Relaxed structures: Fm-3m RbF(100) on P-3m1 CaCd2Sb2(0001)

6 cells of RbF(100) on 5 of CaCd2Sb2(0001), with [01-1] along [1-100]; the film is strained by +2.3% and −1.6% in the plane and +0.1% along its normal. The learned potential PET-MAD placed the film on the substrate, for up to three pairs of terminations. DFT then relaxed up to 6 Å on each side of the interface, with the rest of the substrate held and the rest of the film rigid, and the same atoms of each slab alone.

The interface (15 Ca, 30 Cd, 42 F, 42 Rb and 30 Sb atoms), relaxed in r2SCAN+rVV10:
159
Lattice="0 8.0813 0 -11.6644 -4.0407 0 0 0 53.76" pbc="T T F"
Cd -9.334 -2.693 6.944
Cd -7.001 1.348 6.944
Cd -2.335 1.348 6.944
Cd -4.668 5.389 6.944
Cd -0.002 5.389 6.944
Sb -7.001 -1.343 7.487
Sb -9.334 2.697 7.487
Sb -4.668 2.697 7.487
Sb -0.002 2.697 7.487
Sb -2.335 6.738 7.487
Ca -9.331 0 9.451
Ca -4.665 0 9.451
Ca 0.001 0 9.451
Ca -6.998 4.041 9.451
Ca -2.332 4.041 9.451
Sb -9.331 -2.694 11.221
Sb -6.999 1.347 11.221
Sb -2.333 1.347 11.221
Sb -4.666 5.388 11.221
Sb 0 5.388 11.221
Cd -6.999 -1.347 12.236
Cd -9.331 2.694 12.236
Cd -4.666 2.694 12.236
Cd 0 2.694 12.236
Cd -2.333 6.734 12.236
Cd -9.331 -2.694 14.2
Cd -6.999 1.347 14.2
Cd -2.333 1.347 14.2
Cd -4.666 5.388 14.2
Cd 0 5.388 14.2
Sb -6.999 -1.347 15.214
Sb -9.331 2.694 15.214
Sb -4.666 2.694 15.214
Sb 0 2.694 15.214
Sb -2.333 6.734 15.214
Ca -9.331 0 17.007
Ca -4.666 0 17.007
Ca 0 0 17.007
Ca -6.999 4.041 17.007
Ca -2.333 4.041 17.007
Sb -9.331 -2.694 18.8
Sb -6.999 1.347 18.8
Sb -2.333 1.347 18.8
Sb -4.666 5.388 18.8
Sb 0 5.388 18.8
Cd -6.999 -1.347 19.815
Cd -9.331 2.694 19.815
Cd -4.666 2.694 19.815
Cd 0 2.694 19.815
Cd -2.333 6.734 19.815
Cd -9.331 -2.694 21.779
Cd -6.999 1.347 21.779
Cd -2.333 1.347 21.779
Cd -4.666 5.388 21.779
Cd 0 5.388 21.779
Sb -7 -1.352 22.777
Sb -11.656 -1.348 22.802
Sb -9.331 2.688 22.777
Sb -4.674 2.692 22.802
Sb -2.333 6.738 22.764
Ca -2.335 4.074 24.535
Ca -9.277 0.013 24.587
Ca -4.678 -0.03 24.554
Ca -11.655 4.011 24.554
Ca -7.058 4.053 24.586
Sb -4.637 5.427 26.393
Sb -0.043 5.427 26.397
Sb -2.337 1.27 26.493
Sb -9.246 -2.697 26.556
Sb -7.095 1.346 26.561
Cd -11.638 -1.346 26.774
Cd -4.698 2.693 26.767
Cd -6.878 -1.337 27.381
Cd -9.467 2.704 27.383
Cd -2.342 6.671 27.398
F -6.36 -1.362 29.719
F -10.01 2.681 29.718
F -2.355 6.692 29.736
Rb -4.337 0.72 29.9
Rb -0.378 0.718 29.904
Rb -4.317 4.615 30.036
Rb -0.401 4.616 30.037
Rb -8.213 0.638 30.106
Rb -8.166 4.684 30.11
F -10.143 -1.362 30.278
F -6.241 2.678 30.281
F -2.359 2.679 30.26
Rb -6.273 -1.373 32.797
F -4.316 0.585 32.793
F -0.413 0.585 32.793
Rb -10.119 2.667 32.796
F -4.313 4.737 32.842
F -0.417 4.737 32.842
Rb -2.365 6.711 32.762
Rb -10.179 -1.388 32.905
F -8.201 0.64 32.878
Rb -2.365 2.645 32.878
Rb -6.217 2.653 32.905
F -8.194 4.683 32.88
F -10.142 -1.385 35.632
F -6.254 -1.385 35.632
Rb -8.198 0.636 35.632
Rb -4.31 0.636 35.632
Rb -0.421 0.636 35.632
F -10.142 2.656 35.632
F -6.254 2.656 35.632
F -2.365 2.656 35.632
Rb -8.198 4.676 35.632
Rb -4.31 4.676 35.632
Rb -0.421 4.676 35.632
F -2.365 6.697 35.632
Rb -10.142 -1.385 38.43
Rb -6.254 -1.385 38.43
F -8.198 0.636 38.43
F -4.31 0.636 38.43
F -0.421 0.636 38.43
Rb -10.142 2.656 38.43
Rb -6.254 2.656 38.43
Rb -2.365 2.656 38.43
F -8.198 4.676 38.43
F -4.31 4.676 38.43
F -0.421 4.676 38.43
Rb -2.365 6.697 38.43
F -10.142 -1.385 41.228
F -6.254 -1.385 41.228
Rb -8.198 0.636 41.228
Rb -4.31 0.636 41.228
Rb -0.421 0.636 41.228
F -10.142 2.656 41.228
F -6.254 2.656 41.228
F -2.365 2.656 41.228
Rb -8.198 4.676 41.228
Rb -4.31 4.676 41.228
Rb -0.421 4.676 41.228
F -2.365 6.697 41.228
Rb -10.132 -1.377 44.023
Rb -6.244 -1.377 44.023
Rb -10.132 2.664 44.023
Rb -6.244 2.664 44.023
Rb -2.356 2.664 44.023
Rb -2.356 6.705 44.023
F -8.198 0.639 44.053
F -4.31 0.639 44.053
F -0.421 0.639 44.053
F -8.198 4.68 44.053
F -4.31 4.68 44.053
F -0.421 4.68 44.053
F -10.142 -1.387 46.773
F -6.254 -1.387 46.773
Rb -8.198 0.636 46.826
Rb -4.31 0.636 46.826
Rb -0.421 0.636 46.826
F -10.142 2.654 46.773
F -6.254 2.654 46.773
F -2.366 2.654 46.773
Rb -8.198 4.676 46.826
Rb -4.31 4.676 46.826
Rb -0.421 4.676 46.826
F -2.366 6.695 46.773

The strained slab of Fm-3m RbF(100) alone (42 F and 42 Rb atoms), relaxed in r2SCAN+rVV10:
84
Lattice="0 8.0813 0 -11.6644 -4.0407 0 0 0 30.24" pbc="T T F"
Rb -8.206 0.613 6.722
Rb -4.318 0.613 6.722
Rb -0.429 0.613 6.722
Rb -8.206 4.653 6.722
Rb -4.318 4.653 6.722
Rb -0.429 4.653 6.722
F -10.15 -1.408 6.777
F -6.262 -1.408 6.777
F -10.15 2.633 6.777
F -6.262 2.633 6.777
F -2.374 2.633 6.777
F -2.374 6.673 6.777
Rb -10.15 -1.408 9.532
Rb -6.261 -1.408 9.532
F -8.206 0.613 9.501
F -4.318 0.613 9.501
F -0.43 0.614 9.501
Rb -10.15 2.633 9.532
Rb -6.261 2.633 9.532
Rb -2.373 2.633 9.532
F -8.206 4.654 9.501
F -4.318 4.654 9.501
F -0.43 4.654 9.501
Rb -2.373 6.673 9.532
F -10.149 -1.409 12.324
F -6.261 -1.409 12.324
Rb -8.205 0.612 12.324
Rb -4.317 0.612 12.324
Rb -0.429 0.612 12.324
F -10.149 2.632 12.324
F -6.261 2.632 12.324
F -2.373 2.632 12.324
Rb -8.205 4.652 12.324
Rb -4.317 4.652 12.324
Rb -0.429 4.652 12.324
F -2.373 6.673 12.324
Rb -10.149 -1.409 15.122
Rb -6.261 -1.409 15.122
F -8.205 0.612 15.122
F -4.317 0.612 15.122
F -0.429 0.612 15.122
Rb -10.149 2.632 15.122
Rb -6.261 2.632 15.122
Rb -2.373 2.632 15.122
F -8.205 4.652 15.122
F -4.317 4.652 15.122
F -0.429 4.652 15.122
Rb -2.373 6.673 15.122
F -10.149 -1.409 17.919
F -6.261 -1.409 17.919
Rb -8.205 0.612 17.919
Rb -4.317 0.612 17.919
Rb -0.429 0.612 17.919
F -10.149 2.632 17.919
F -6.261 2.632 17.919
F -2.373 2.632 17.919
Rb -8.205 4.652 17.919
Rb -4.317 4.652 17.919
Rb -0.429 4.652 17.919
F -2.373 6.673 17.919
Rb -10.139 -1.401 20.714
Rb -6.251 -1.401 20.714
F -8.205 0.615 20.745
F -4.317 0.615 20.745
F -0.429 0.615 20.745
Rb -10.139 2.64 20.714
Rb -6.251 2.64 20.714
Rb -2.363 2.64 20.714
F -8.205 4.656 20.745
F -4.317 4.656 20.745
F -0.429 4.656 20.745
Rb -2.363 6.681 20.714
F -10.149 -1.411 23.464
F -6.261 -1.411 23.464
Rb -8.205 0.612 23.518
Rb -4.317 0.612 23.518
Rb -0.429 0.612 23.518
F -10.149 2.63 23.464
F -6.261 2.63 23.464
F -2.373 2.63 23.464
Rb -8.205 4.652 23.518
Rb -4.317 4.652 23.518
Rb -0.429 4.652 23.518
F -2.373 6.671 23.464
